Relaxed crystal structures

MgGa2P4 (I-42m), relaxed in r2SCAN+rVV10:
{"group": "I-42m", "cell": {"a": 4.865, "c": 12.081}, "sites": [["Mg", "2a", 0, 0, 0], ["Ga", "4d", 0, 0.5, 0.25], ["P", "8i", 0.3365, 0.3365, 0.1297]]}

PtGa2Te4 (I4/m), relaxed in r2SCAN+rVV10:
{"group": "I4/m", "cell": {"a": 7.677, "c": 6.886}, "sites": [["Pt", "2a", 0, 0, 0], ["Ga", "4d", 0, 0.5, 0.25], ["Te", "8h", 0.2973, 0.1693, 0]]}

PtGa2Se4 (I4/m), relaxed in r2SCAN+rVV10:
{"group": "I4/m", "cell": {"a": 7.118, "c": 6.452}, "sites": [["Pt", "2a", 0, 0, 0], ["Ga", "4d", 0, 0.5, 0.25], ["Se", "8h", 0.3025, 0.1661, 0]]}

PdGa2Se4 (I4/m), relaxed in r2SCAN+rVV10:
{"group": "I4/m", "cell": {"a": 7.129, "c": 6.438}, "sites": [["Pd", "2a", 0, 0, 0], ["Ga", "4d", 0, 0.5, 0.25], ["Se", "8h", 0.3045, 0.1664, 0]]}

NiGa2Se4 (I4/m), relaxed in r2SCAN+rVV10:
{"group": "I4/m", "cell": {"a": 7.026, "c": 6.433}, "sites": [["Ni", "2a", 0, 0, 0], ["Ga", "4d", 0, 0.5, 0.25], ["Se", "8h", 0.2932, 0.1604, 0]]}

PtGa2Se4 (P2/m), relaxed in r2SCAN+rVV10:
{"group": "P2/m", "cell": {"a": 5.681, "b": 3.813, "c": 7.626, "beta": 93.28}, "sites": [["Pt", "1a", 0, 0, 0], ["Ga", "2n", 0.5575, 0.5, 0.3463], ["Se", "2n", 0.7332, 0.5, 0.9127], ["Se", "2m", 0.8204, 0, 0.2987]]}
